Relaxed structures from a DFT study of gaseous Sn(vinyl)4; name: tetravinyltin

They can include metastable forms and fragments. An ion may have rearranged or come apart. Learned potentials proposed many of the starting structures.

The neutral form of Sn(vinyl)4 (8 C, 12 H and 1 Sn atoms, singlet), relaxed in ωB97X-D3(BJ):
21
pbc="F F F"
Sn 0.171 0.23 -0.302
C -0.196 1.809 2.263
C 0.539 1.731 1.148
H -0.017 2.573 3.031
H -1.016 1.108 2.464
H 1.347 2.459 1.002
C -0.844 0.763 -3.116
C 0.157 1.022 -2.267
H -1.696 0.132 -2.831
H -0.865 1.164 -4.138
H 0.981 1.659 -2.612
C 2.42 -1.319 1.022
C 1.653 -1.267 -0.072
H 3.187 -2.092 1.164
H 2.317 -0.587 1.834
H 1.798 -2.023 -0.854
C -1.829 -1.862 0.613
C -1.721 -0.636 0.09
H -0.944 -2.469 0.846
H -2.801 -2.322 0.835
H -2.64 -0.073 -0.118

The cation of Sn(vinyl)4 (8 C, 12 H and 1 Sn atoms, charge +1, doublet), relaxed in ωB97X-D3(BJ):
21
pbc="F F F"
Sn 0.019 0.246 -0.501
C 0.35 1.719 2.166
C 0.852 1.703 0.926
H 0.475 2.604 2.807
H -0.242 0.893 2.579
H 1.587 2.408 0.52
C -1.062 0.736 -3.229
C 0.008 0.956 -2.454
H -1.946 0.193 -2.874
H -1.098 1.09 -4.266
H 0.874 1.5 -2.845
C 1.783 -1.479 1.305
C 1.804 -0.709 0.205
H 2.645 -2.104 1.575
H 0.907 -1.549 1.961
H 2.718 -0.542 -0.377
C -1.765 -1.953 0.535
C -1.71 -0.644 0.261
H -0.911 -2.626 0.394
H -2.685 -2.419 0.909
H -2.602 -0.023 0.403

The anion of Sn(vinyl)4 (8 C, 12 H and 1 Sn atoms, charge -1, doublet), relaxed in ωB97X-D3(BJ):
21
pbc="F F F"
Sn -0.114 -0.587 0.111
C -0.513 1.79 2.118
C 0.375 0.957 1.554
H -0.222 2.575 2.834
H -1.584 1.729 1.881
H 1.431 1.093 1.834
C 0.98 0.613 -2.572
C -0.107 0.417 -1.811
H 0.946 1.145 -3.536
H 1.969 0.253 -2.257
H -1.059 0.821 -2.192
C 2.869 -1.485 0.94
C 1.967 -1.417 -0.055
H 3.802 -2.067 0.871
H 2.712 -0.963 1.896
H 2.188 -1.999 -0.967
C -3.268 -0.571 -0.553
C -2.338 -0.489 0.415
H -2.998 -0.516 -1.618
H -4.343 -0.71 -0.349
H -2.693 -0.59 1.455
